Relaxed point defects in Nb2RuB2 (P4/mnc)

Each is one defect in a periodic cell, named by the atoms that it adds and removes. Nearby atoms may have rearranged, and its site needn't be the most stable one. Unless it was free, the lattice is the bulk crystal's, which may come from another functional.

One interstitial Fe atom (B32FeNb32Ru16), relaxed in r2SCAN with the lattice free:
81
Lattice="5.9059 5.978 -6.7892 -5.9303 5.9923 6.7801 -0.0344 23.9305 13.564" pbc="T T T"
Nb 3.966 7.094 -3.389
Nb 4.735 10.034 -3.389
B 2.296 6.654 -1.713
B 3.593 11.313 -1.677
B 5.214 14.262 -1.668
Ru 2.95 8.99 -1.494
Nb 0.996 7.856 -0.01
Nb 1.84 10.966 -0.006
Nb 4.029 12.967 0.041
Nb 4.893 16.072 -0.004
Ru 2.939 15.005 1.496
B -0.68 2.386 1.688
B -0.674 8.296 1.692
B 0.65 9.597 1.692
B 2.284 12.645 1.712
B 3.603 17.296 1.693
Ru -0.017 5.988 1.867
Ru 0.066 11.923 1.969
B 1.641 12.377 3.311
Nb -1.987 7.109 3.401
Nb -1.115 9.946 3.394
Nb 0.952 14.272 3.382
Nb 1.953 16.9 3.406
Nb 3.909 19.086 3.394
Nb 4.851 21.916 3.394
Ru -0.061 11.921 4.841
Ru -0.058 17.949 4.924
B -3.64 6.66 5.109
B -2.325 11.294 5.073
B -0.716 14.357 5.106
B 0.609 15.72 5.145
B 2.282 18.628 5.136
B 0.593 21.538 5.122
B 3.684 23.187 5.11
Ru -2.974 8.972 5.283
Ru 2.956 20.844 5.355
Nb -4.937 7.877 6.807
Nb -4.067 10.984 6.759
Nb -1.854 12.953 6.752
Nb -1.015 16.091 6.818
Nb 0.951 19.802 6.815
Nb 1.833 22.885 6.781
Nb 4.056 24.934 6.757
Nb 4.899 28.037 6.798
Ru -2.957 14.915 8.241
Ru 2.924 26.903 8.282
B -5.287 9.746 8.429
B -3.63 12.644 8.458
B -0.675 14.287 8.471
B -2.29 17.263 8.486
B -0.708 20.294 8.502
B 0.625 21.612 8.479
B 2.259 24.596 8.471
B 0.636 27.588 8.471
B 3.603 29.24 8.489
Ru -0.03 23.948 8.642
Ru -0.013 17.953 8.685
Nb -4.881 13.878 10.184
Nb -3.867 16.389 10.249
Nb -1.986 19.047 10.17
Nb -1.133 21.975 10.178
Nb 1.076 25.912 10.179
Nb 1.931 28.796 10.162
Ru -0.037 23.947 11.701
Ru 0.001 29.927 11.652
Fe -3.663 18.64 11.89
B -0.681 20.292 11.865
B -2.312 23.324 11.887
B -0.689 26.251 11.89
B 0.646 27.575 11.882
B 0.616 33.582 11.869
Ru -2.958 21.056 12.042
Nb -4.948 19.875 13.561
Nb -4.079 22.944 13.591
Nb -1.843 24.925 13.63
Nb -1.03 28.045 13.553
Ru -2.999 26.929 15.094
B -2.352 29.267 15.244
B -3.635 24.598 15.281
Nb -4.835 25.954 16.956
Nb -4.004 28.825 16.964
